Relaxed structures: I-42d CuInS2(101) on Fd-3m Si(100)

3 cells of CuInS2(101) on 7 of Si(100), with [010] along [001]; the film is strained by +2.3% and −1.2% in the plane and −0.2% along its normal. The learned potential PET-MAD placed the film on the substrate, for up to three pairs of terminations. DFT then relaxed up to 6 Å on each side of the interface, with the rest of the substrate held and the rest of the film rigid, and the same atoms of each slab alone.

The interface (30 Cu, 14 H, 30 In, 60 S and 119 Si atoms), relaxed in r2SCAN+rVV10:
253
Lattice="3.8403 3.8403 0 -15.3612 11.5209 0 0 0 61.44" pbc="T T F"
H -1.918 1.659 6.636
H -5.758 5.5 6.636
H -1.918 5.5 6.636
H -9.598 9.34 6.636
H -5.758 9.34 6.636
H -13.438 13.18 6.636
H -9.598 13.18 6.636
H -1.926 3.691 7.786
H 1.915 3.691 7.786
H -9.606 7.531 7.786
H -5.766 7.531 7.786
H -1.926 7.531 7.786
H -13.447 11.371 7.786
H -9.606 11.371 7.786
Si -1.92 2.223 8.01
Si 1.92 2.223 8.01
Si -5.761 6.063 8.01
Si -1.92 6.063 8.01
Si -9.601 9.904 8.01
Si -5.761 9.904 8.01
Si -9.601 13.744 8.01
Si -0.001 1.896 9.301
Si -3.842 5.736 9.301
Si -0.001 5.736 9.301
Si -11.522 9.576 9.301
Si -7.682 9.576 9.301
Si -3.842 9.576 9.301
Si -11.522 13.416 9.301
Si -3.84 3.818 10.657
Si 0 3.818 10.657
Si -7.68 7.658 10.657
Si -3.84 7.658 10.657
Si -11.521 11.498 10.657
Si -7.68 11.499 10.657
Si -11.521 15.339 10.657
Si -1.921 3.842 12.013
Si 1.92 3.842 12.013
Si -9.601 7.683 12.013
Si -5.761 7.683 12.013
Si -1.921 7.683 12.013
Si -13.441 11.523 12.013
Si -9.601 11.523 12.013
Si -1.92 1.92 13.368
Si 1.92 1.92 13.368
Si -5.76 5.76 13.368
Si -1.92 5.76 13.368
Si -9.601 9.601 13.368
Si -5.76 9.601 13.368
Si -9.601 13.441 13.368
Si 0 1.92 14.726
Si -7.681 5.76 14.726
Si -3.84 5.76 14.726
Si 0 5.76 14.726
Si -11.521 9.601 14.726
Si -7.681 9.601 14.726
Si -11.521 13.441 14.726
Si 0 0 16.083
Si -3.84 3.84 16.083
Si 0 3.84 16.083
Si -7.681 7.681 16.083
Si -3.84 7.681 16.083
Si -11.521 11.521 16.083
Si -7.681 11.521 16.083
Si -1.92 3.84 17.441
Si 1.92 3.84 17.441
Si -9.601 7.681 17.441
Si -5.76 7.681 17.441
Si -1.92 7.681 17.441
Si -13.441 11.521 17.441
Si -9.601 11.521 17.441
Si -1.92 1.92 18.799
Si 1.92 1.92 18.799
Si -5.76 5.76 18.799
Si -1.92 5.76 18.799
Si -9.601 9.601 18.799
Si -5.76 9.601 18.799
Si -9.601 13.441 18.799
Si 0 1.92 20.157
Si -7.681 5.76 20.157
Si -3.84 5.76 20.157
Si 0 5.76 20.157
Si -11.521 9.601 20.157
Si -7.681 9.601 20.157
Si -11.521 13.441 20.157
Si 0 0 21.514
Si -3.84 3.84 21.514
Si 0 3.84 21.514
Si -7.681 7.681 21.514
Si -3.84 7.681 21.514
Si -11.521 11.521 21.514
Si -7.681 11.521 21.514
Si -1.92 3.84 22.872
Si 1.92 3.84 22.872
Si -9.601 7.681 22.872
Si -5.76 7.681 22.872
Si -1.92 7.681 22.872
Si -13.441 11.521 22.872
Si -9.601 11.521 22.872
Si -1.92 1.92 24.23
Si 1.92 1.92 24.23
Si -5.76 5.76 24.23
Si -1.92 5.76 24.23
Si -9.601 9.601 24.23
Si -5.76 9.601 24.23
Si -9.601 13.441 24.23
Si -7.682 5.804 25.527
Si -11.515 9.606 25.503
Si -0.009 1.984 25.595
Si -0.007 5.71 25.635
Si -3.851 5.768 25.64
Si -7.683 9.608 25.619
Si -11.513 13.449 25.601
Si 0.064 0.067 26.902
Si -3.873 7.799 26.91
Si -11.523 11.454 26.88
Si -7.653 11.604 26.893
Si -3.869 3.787 26.988
Si -7.717 7.645 26.959
Si -0.074 3.82 27.114
Si -9.587 11.504 28.174
Si 2.016 3.781 28.266
Si -9.641 7.683 28.346
Si -1.993 7.69 28.295
Si -5.781 7.766 28.285
Si -13.386 11.49 28.314
Si -2.086 3.831 28.56
Si -8.96 9.638 29.445
Si -5.199 5.845 29.461
Si -12.581 13.403 29.458
Si -10.117 13.36 29.514
Si -6.545 9.63 29.566
Si -2.764 5.886 29.689
Si -2.011 1.711 29.772
S 0.135 4.749 30.926
S -6.482 5.904 31.219
In -0.07 1.994 31.446
S -9.253 13.165 31.46
S -13.002 13.478 31.546
S -6.25 9.948 31.739
In -8.978 10.641 31.795
In -2.161 7.213 31.891
S -3.648 3.957 32.549
In -5.906 7.718 32.909
In 0.668 5.511 33.294
In -12.16 11.634 33.626
S -0.822 1.158 33.781
S -3.643 7.493 33.902
S -9.96 10.026 33.903
Cu -3.264 5.276 34.352
Cu -12.037 14.362 34.615
Cu -9.452 8.067 34.771
S -1.051 4.774 34.935
S -7.385 7.29 34.889
S -9.925 13.726 34.997
Cu -0.574 2.601 35.577
Cu -3.118 8.971 35.583
Cu -9.533 11.554 35.555
S 1.663 2.28 36.061
S -4.729 4.787 36.071
S -7.28 11.184 36.059
In -0.437 6.304 36.823
In -6.838 8.864 36.823
In -13.238 11.424 36.823
S -1.877 2.191 37.434
S -4.437 8.591 37.434
S -10.838 11.151 37.434
In 2.235 3.631 38.042
In -4.165 6.191 38.042
In -10.566 8.751 38.042
S -1.829 5.749 38.802
S -8.23 8.309 38.802
S -10.79 14.709 38.802
Cu -1.472 3.515 39.277
Cu -7.873 6.075 39.277
Cu -10.433 12.475 39.277
S 0.699 2.997 39.891
S -5.702 5.557 39.891
S -8.262 11.957 39.891
Cu -1.347 7.224 40.507
Cu -7.748 9.785 40.507
Cu -14.148 12.345 40.507
S -2.953 3.034 40.975
S -5.513 9.434 40.975
S -11.913 11.995 40.975
In 1.327 4.539 41.737
In -5.074 7.1 41.737
In -11.474 9.66 41.737
S -0.113 0.426 42.348
S -2.673 6.827 42.348
S -9.074 9.387 42.348
In -2.401 4.427 42.957
In -8.802 6.987 42.957
In -11.362 13.387 42.957
S -0.065 3.984 43.716
S -6.466 6.545 43.716
S -9.026 12.945 43.716
Cu 0.292 1.75 44.191
Cu -2.268 8.151 44.191
Cu -8.669 10.711 44.191
S -3.937 3.793 44.805
S -6.497 10.193 44.805
S -12.898 12.753 44.805
Cu 0.417 5.46 45.421
Cu -5.983 8.02 45.421
Cu -12.384 10.581 45.421
S -1.188 1.27 45.889
S -3.749 7.67 45.889
S -10.149 10.23 45.889
In -3.309 5.335 46.651
In -9.71 7.896 46.651
In -12.27 14.296 46.651
S -0.909 5.063 47.262
S -7.31 7.623 47.262
S -9.87 14.023 47.262
In -0.637 2.662 47.871
In -3.197 9.063 47.871
In -9.598 11.623 47.871
S 1.699 2.22 48.631
S -4.701 4.78 48.631
S -7.262 11.181 48.631
Cu -0.504 6.387 49.106
Cu -6.904 8.947 49.106
Cu -13.305 11.507 49.106
S -2.173 2.028 49.719
S -4.733 8.429 49.719
S -11.134 10.989 49.719
Cu 2.175 3.705 50.33
Cu -4.225 6.265 50.33
Cu -10.626 8.825 50.33
S -1.996 5.945 50.804
S -8.397 8.505 50.804
S -10.957 14.906 50.804
In -1.588 3.614 51.544
In -7.989 6.175 51.544
In -10.549 12.575 51.544
S 0.808 3.272 52.13
S -5.593 5.832 52.13
S -8.153 12.232 52.13
In -1.556 7.276 52.898
In -7.957 9.837 52.898
In -14.357 12.397 52.898
S -2.983 2.891 53.492
S -5.544 9.292 53.492
S -11.944 11.852 53.492
Cu 1.749 4.569 53.67
Cu -4.651 7.129 53.67
Cu -11.052 9.689 53.67
Cu -2.852 4.867 54.315
Cu -9.252 7.427 54.315
Cu -11.812 13.827 54.315
S -0.3 0.505 54.93
S -2.86 6.906 54.93
S -9.261 9.466 54.93

The strained slab of I-42d CuInS2(101) alone (30 Cu, 30 In and 60 S atoms), relaxed in r2SCAN+rVV10:
120
Lattice="3.8403 3.8403 0 -15.3612 11.5209 0 0 0 38.4" pbc="T T F"
S -0.134 4.204 7.339
S -6.534 6.764 7.337
S -9.099 13.164 7.335
S -3.64 4.216 8.525
S -6.203 10.615 8.525
S -12.6 13.174 8.524
In 0.442 2.291 8.62
In -5.961 4.85 8.616
In -8.525 11.25 8.614
In 0.351 5.698 9.189
In -6.052 8.257 9.189
In -12.454 10.815 9.188
S -1.189 1.282 10.112
S -3.751 7.684 10.112
S -10.153 10.243 10.112
Cu -3.372 5.407 10.459
Cu -9.773 7.967 10.459
Cu -12.337 14.361 10.461
S -1.153 5.042 11.104
S -7.555 7.602 11.105
S -10.116 14.002 11.105
Cu -0.667 2.877 11.707
Cu -7.067 5.437 11.709
Cu -9.628 11.837 11.709
S 1.565 2.496 12.208
S -4.835 5.056 12.208
S -7.397 11.456 12.208
In -0.557 6.573 12.958
In -6.958 9.133 12.958
In -13.358 11.693 12.958
S -1.997 2.46 13.568
S -4.557 8.86 13.568
S -10.958 11.42 13.568
In 2.115 3.9 14.177
In -4.285 6.46 14.177
In -10.686 9.02 14.177
S -1.949 6.018 14.937
S -8.35 8.578 14.937
S -14.75 11.138 14.937
Cu -1.592 3.784 15.412
Cu -7.993 6.344 15.412
Cu -10.553 12.744 15.412
S 0.579 3.265 16.025
S -5.822 5.826 16.025
S -8.382 12.226 16.025
Cu 1.093 1.093 16.641
Cu -1.467 7.493 16.641
Cu -7.868 10.053 16.641
S -3.073 3.303 17.11
S -5.633 9.703 17.11
S -12.033 12.264 17.11
In 1.207 4.808 17.872
In -5.194 7.369 17.872
In -11.594 9.929 17.872
S -0.233 0.695 18.483
S -2.793 7.096 18.483
S -9.194 9.656 18.483
In -2.521 4.696 19.092
In -8.922 7.256 19.092
In -11.482 13.656 19.092
S -0.185 4.253 19.851
S -6.586 6.814 19.851
S -9.146 13.214 19.851
Cu 0.172 2.019 20.326
Cu -2.388 8.42 20.326
Cu -8.789 10.98 20.326
S -4.057 4.061 20.94
S -6.617 10.462 20.94
S -13.018 13.022 20.94
Cu 0.297 5.729 21.556
Cu -6.103 8.289 21.556
Cu -12.504 10.85 21.556
S -1.308 1.539 22.024
S -3.869 7.939 22.024
S -10.269 10.499 22.024
In 2.971 3.044 22.786
In -3.429 5.604 22.786
In -9.83 8.164 22.786
S -1.029 5.332 23.397
S -7.43 7.892 23.397
S -13.83 10.452 23.397
In -0.757 2.931 24.006
In -7.157 5.492 24.006
In -9.717 11.892 24.006
S 1.579 2.489 24.765
S -4.821 5.049 24.765
S -7.382 11.45 24.765
Cu -0.624 6.655 25.241
Cu -7.024 9.216 25.241
Cu -13.425 11.776 25.241
S -2.293 2.297 25.854
S -4.853 8.698 25.854
S -11.254 11.258 25.854
Cu 2.055 3.974 26.464
Cu -4.345 6.534 26.464
Cu -10.746 9.094 26.464
S -2.116 6.214 26.939
S -8.517 8.774 26.939
S -14.917 11.334 26.939
In -1.708 3.883 27.678
In -8.108 6.443 27.678
In -10.669 12.844 27.678
S 0.688 3.541 28.265
S -5.713 6.101 28.265
S -8.273 12.501 28.265
In 0.884 1.145 29.032
In -1.676 7.545 29.032
In -8.077 10.105 29.032
S -3.103 3.16 29.627
S -5.664 9.561 29.627
S -12.064 12.121 29.627
Cu 1.629 4.838 29.805
Cu -4.771 7.398 29.805
Cu -11.172 9.958 29.805
Cu -2.971 5.136 30.45
Cu -9.372 7.696 30.45
Cu -11.932 14.096 30.45
S -0.42 0.774 31.065
S -2.98 7.175 31.065
S -9.381 9.735 31.065

The interface (30 Cu, 14 H, 30 In, 60 S and 119 Si atoms), relaxed in r2SCAN+rVV10:
253
Lattice="3.8403 3.8403 0 -15.3612 11.5209 0 0 0 61.44" pbc="T T F"
H -1.918 1.659 6.705
H -5.758 5.5 6.705
H -1.918 5.5 6.705
H -9.598 9.34 6.705
H -5.758 9.34 6.705
H -13.438 13.18 6.705
H -9.598 13.18 6.705
H -1.926 3.691 7.855
H 1.915 3.691 7.855
H -9.606 7.531 7.855
H -5.766 7.531 7.855
H -1.926 7.531 7.855
H -13.447 11.371 7.855
H -9.606 11.371 7.855
Si -1.92 2.223 8.079
Si 1.92 2.223 8.079
Si -5.761 6.063 8.079
Si -1.92 6.063 8.079
Si -9.601 9.904 8.079
Si -5.761 9.904 8.079
Si -9.601 13.744 8.079
Si -0.001 1.896 9.37
Si -3.842 5.736 9.37
Si -0.001 5.736 9.37
Si -11.522 9.576 9.37
Si -7.682 9.576 9.37
Si -3.842 9.576 9.37
Si -11.522 13.416 9.37
Si -3.84 3.818 10.726
Si 0 3.818 10.726
Si -7.68 7.658 10.726
Si -3.84 7.658 10.726
Si -11.521 11.498 10.726
Si -7.68 11.499 10.726
Si -11.521 15.339 10.726
Si -1.921 3.842 12.082
Si 1.92 3.842 12.082
Si -9.601 7.683 12.082
Si -5.761 7.683 12.082
Si -1.921 7.683 12.082
Si -13.441 11.523 12.082
Si -9.601 11.523 12.082
Si -1.92 1.92 13.437
Si 1.92 1.92 13.437
Si -5.76 5.76 13.437
Si -1.92 5.76 13.437
Si -9.601 9.601 13.437
Si -5.76 9.601 13.437
Si -9.601 13.441 13.437
Si 0 1.92 14.795
Si -7.681 5.76 14.795
Si -3.84 5.76 14.795
Si 0 5.76 14.795
Si -11.521 9.601 14.795
Si -7.681 9.601 14.795
Si -11.521 13.441 14.795
Si 0 0 16.153
Si -3.84 3.84 16.153
Si 0 3.84 16.153
Si -7.681 7.681 16.153
Si -3.84 7.681 16.153
Si -11.521 11.521 16.153
Si -7.681 11.521 16.153
Si -1.92 3.84 17.51
Si 1.92 3.84 17.51
Si -9.601 7.681 17.51
Si -5.76 7.681 17.51
Si -1.92 7.681 17.51
Si -13.441 11.521 17.51
Si -9.601 11.521 17.51
Si -1.92 1.92 18.868
Si 1.92 1.92 18.868
Si -5.76 5.76 18.868
Si -1.92 5.76 18.868
Si -9.601 9.601 18.868
Si -5.76 9.601 18.868
Si -9.601 13.441 18.868
Si 0 1.92 20.226
Si -7.681 5.76 20.226
Si -3.84 5.76 20.226
Si 0 5.76 20.226
Si -11.521 9.601 20.226
Si -7.681 9.601 20.226
Si -11.521 13.441 20.226
Si 0 0 21.584
Si -3.84 3.84 21.584
Si 0 3.84 21.584
Si -7.681 7.681 21.584
Si -3.84 7.681 21.584
Si -11.521 11.521 21.584
Si -7.681 11.521 21.584
Si -1.92 3.84 22.941
Si 1.92 3.84 22.941
Si -9.601 7.681 22.941
Si -5.76 7.681 22.941
Si -1.92 7.681 22.941
Si -13.441 11.521 22.941
Si -9.601 11.521 22.941
Si -1.92 1.92 24.299
Si 1.92 1.92 24.299
Si -5.76 5.76 24.299
Si -1.92 5.76 24.299
Si -9.601 9.601 24.299
Si -5.76 9.601 24.299
Si -9.601 13.441 24.299
Si -7.668 5.765 25.6
Si -11.525 9.627 25.607
Si 0 1.915 25.683
Si -3.857 5.74 25.705
Si -0.02 5.681 25.672
Si -7.673 9.636 25.676
Si -11.516 13.427 25.674
Si -3.901 3.743 27.031
Si -7.653 7.658 26.956
Si -3.858 7.749 26.994
Si -15.309 11.507 27.023
Si -11.556 11.473 27.015
Si -7.677 11.613 27.003
Si -0.049 3.795 27.124
Si -9.556 7.702 28.308
Si -5.767 7.799 28.336
Si -9.641 11.588 28.346
Si 1.984 3.741 28.356
Si -1.999 7.598 28.408
Si -2.067 3.706 28.473
Si -13.412 11.47 28.472
Si -8.776 9.659 29.312
Si -5.169 5.86 29.502
Si -2.786 5.622 29.7
Si -6.187 9.711 29.703
Si -1.717 1.739 29.793
Si -13.257 13.4 29.794
Si -9.927 13.38 29.848
Cu -2.215 7.741 30.761
S -11.887 8.976 30.938
Cu 0.18 2.277 31.013
S 0.374 4.698 31.183
Cu -7.778 10.535 31.204
S -6.384 6.226 31.386
Cu -11.628 13.635 31.42
Cu -1.918 4.754 31.725
Cu -5.124 10.33 31.662
S 0.152 0.419 32.498
S -8.818 9.067 32.562
S -2.459 6.75 32.767
In -11.146 9.871 33.114
In -4.887 7.162 33.174
In 1.69 4.769 33.255
S -11.381 12.303 33.565
S -2.357 3.384 33.688
S -5.043 9.566 33.821
In -7.428 9.952 34.421
In -13.744 12.485 34.405
In -4.707 3.619 34.524
S -7.858 12.304 35.126
S 1.13 3.301 35.172
S -5.314 5.898 35.26
Cu -10.127 12.604 35.546
Cu -1.115 3.651 35.612
Cu -7.556 6.213 35.628
S -1.597 5.822 36.252
S -7.998 8.382 36.252
S -14.398 10.942 36.252
Cu 2.631 3.776 36.868
Cu -3.77 6.336 36.868
Cu -10.17 8.896 36.868
S -1.56 2.17 37.336
S -4.12 8.571 37.336
S -10.52 11.131 37.336
In -0.054 6.45 38.099
In -6.455 9.01 38.099
In -12.855 11.57 38.099
S 2.233 2.45 38.709
S -4.167 5.01 38.709
S -6.728 11.41 38.709
In -0.167 2.722 39.318
In -6.568 5.282 39.318
In -9.128 11.682 39.318
S -0.609 5.058 40.078
S -7.01 7.618 40.078
S -13.41 10.178 40.078
Cu -2.843 5.415 40.553
Cu -9.244 7.975 40.553
Cu -11.804 14.376 40.553
S -0.801 1.185 41.166
S -3.361 7.586 41.166
S -9.762 10.146 41.166
Cu 0.867 5.54 41.782
Cu -5.534 8.1 41.782
Cu -11.934 10.66 41.782
S -3.324 3.934 42.251
S -5.884 10.335 42.251
S -12.285 12.895 42.251
In 0.742 1.813 43.013
In -5.659 4.374 43.013
In -8.219 10.774 43.013
S 0.469 4.214 43.624
S -5.931 6.774 43.624
S -12.332 9.334 43.624
In -1.931 4.486 44.233
In -8.332 7.046 44.233
In -10.892 13.447 44.233
S 0.187 0.421 44.992
S -2.373 6.822 44.992
S -8.774 9.382 44.992
Cu 1.793 4.619 45.467
Cu -4.607 7.179 45.467
Cu -11.008 9.739 45.467
S -2.565 2.95 46.081
S -5.126 9.35 46.081
S -11.526 11.91 46.081
Cu -0.898 7.304 46.697
Cu -7.298 9.864 46.697
Cu -13.699 12.425 46.697
S 1.312 3.138 47.165
S -5.088 5.699 47.165
S -7.648 12.099 47.165
In -1.023 3.578 47.927
In -7.423 6.138 47.927
In -9.983 12.538 47.927
S -1.295 5.978 48.538
S -7.696 8.538 48.538
S -14.096 11.098 48.538
In 2.705 3.69 49.147
In -3.696 6.25 49.147
In -10.096 8.81 49.147
S -1.574 2.174 49.897
S -4.134 8.574 49.897
S -10.534 11.134 49.897
Cu 0.036 6.396 50.396
Cu -6.365 8.956 50.396
Cu -12.765 11.516 50.396
S 2.108 2.161 51
S -4.292 4.721 51
S -6.853 11.121 51
Cu -0.11 2.528 51.646
Cu -6.51 5.088 51.646
Cu -9.07 11.489 51.646
S -0.49 4.804 51.993
S -6.89 7.364 51.993
S -9.45 13.764 51.993
In -2.791 5.376 52.916
In -9.191 7.936 52.916
In -11.751 14.337 52.916
In 1.143 5.811 53.489
In -5.258 8.371 53.489
In -11.658 10.931 53.489
S -0.378 1.334 53.578
S -2.938 7.735 53.578
S -9.338 10.295 53.578
S -3.273 3.884 54.769
S -5.833 10.285 54.769
S -12.234 12.845 54.769

The strained slab of I-42d CuInS2(101) alone (30 Cu, 30 In and 60 S atoms), relaxed in r2SCAN+rVV10:
120
Lattice="3.8403 3.8403 0 -15.3612 11.5209 0 0 0 38.4" pbc="T T F"
S 0.267 4.242 7.332
S -6.133 6.802 7.332
S -8.693 13.203 7.332
Cu 0.264 2.197 7.917
Cu -6.136 4.758 7.917
Cu -8.696 11.158 7.917
Cu -1.514 4.444 8.611
Cu -7.915 7.004 8.611
Cu -10.475 13.404 8.611
S 0.162 0.225 8.757
S -2.398 6.625 8.756
S -8.798 9.185 8.756
In 1.585 4.586 9.369
In -4.815 7.146 9.369
In -11.215 9.706 9.369
S -2.452 3.142 10.133
S -5.013 9.543 10.133
S -11.413 12.103 10.133
In -1.012 7.335 10.728
In -7.413 9.895 10.728
In -13.813 12.456 10.728
S 1.143 3.268 11.463
S -5.257 5.829 11.463
S -7.818 12.229 11.463
Cu -1.087 3.585 11.938
Cu -7.487 6.145 11.938
Cu -10.047 12.546 11.938
S -1.599 5.753 12.552
S -7.999 8.313 12.552
S -14.4 10.873 12.552
Cu 2.629 3.707 13.168
Cu -3.771 6.267 13.168
Cu -10.172 8.827 13.168
S -1.561 2.101 13.636
S -4.121 8.502 13.636
S -10.522 11.062 13.636
In -0.056 6.381 14.398
In -6.456 8.941 14.398
In -12.857 11.501 14.398
S 2.232 2.38 15.009
S -4.169 4.941 15.009
S -6.729 11.341 15.009
In -0.168 2.653 15.618
In -6.569 5.213 15.618
In -9.129 11.613 15.618
S -0.611 4.989 16.378
S -7.011 7.549 16.378
S -13.412 10.109 16.378
Cu -2.845 5.346 16.853
Cu -9.245 7.906 16.853
Cu -11.805 14.306 16.853
S -0.803 1.117 17.466
S -3.363 7.517 17.466
S -9.763 10.077 17.466
Cu 0.865 5.471 18.082
Cu -5.535 8.031 18.082
Cu -11.936 10.591 18.082
S -3.325 3.865 18.55
S -5.886 10.266 18.55
S -12.286 12.826 18.55
In 0.74 1.744 19.313
In -5.66 4.305 19.313
In -8.22 10.705 19.313
S 0.468 4.145 19.924
S -5.933 6.705 19.924
S -12.333 9.265 19.924
In -1.933 4.417 20.532
In -8.333 6.977 20.532
In -10.893 13.378 20.532
S 0.185 0.352 21.292
S -2.375 6.753 21.292
S -8.775 9.313 21.292
Cu 1.792 4.55 21.767
Cu -4.609 7.11 21.767
Cu -11.009 9.67 21.767
S -2.567 2.881 22.38
S -5.127 9.281 22.38
S -11.528 11.841 22.38
Cu -0.899 7.235 22.996
Cu -7.3 9.795 22.996
Cu -13.7 12.356 22.996
S 1.311 3.069 23.465
S -5.09 5.63 23.465
S -7.65 12.03 23.465
In -1.024 3.509 24.227
In -7.424 6.069 24.227
In -9.985 12.469 24.227
S -1.297 5.909 24.838
S -7.697 8.469 24.838
S -14.098 11.029 24.838
In 2.704 3.621 25.447
In -3.697 6.181 25.447
In -10.097 8.741 25.447
S -1.575 2.105 26.197
S -4.135 8.505 26.197
S -10.536 11.066 26.197
Cu 0.034 6.327 26.696
Cu -6.366 8.887 26.696
Cu -12.767 11.447 26.696
S -4.294 4.652 27.3
S -6.854 11.052 27.3
S -13.254 13.613 27.3
Cu -0.111 2.459 27.946
Cu -6.511 5.019 27.946
Cu -9.072 11.42 27.946
S -0.491 4.735 28.293
S -6.892 7.295 28.293
S -9.452 13.695 28.293
In -2.792 5.307 29.216
In -9.192 7.867 29.216
In -11.753 14.268 29.216
In 1.141 5.742 29.789
In -5.259 8.302 29.789
In -11.66 10.862 29.789
S -0.379 1.265 29.878
S -2.939 7.666 29.878
S -9.34 10.226 29.878
S -3.274 3.815 31.069
S -5.835 10.216 31.069
S -12.235 12.776 31.069
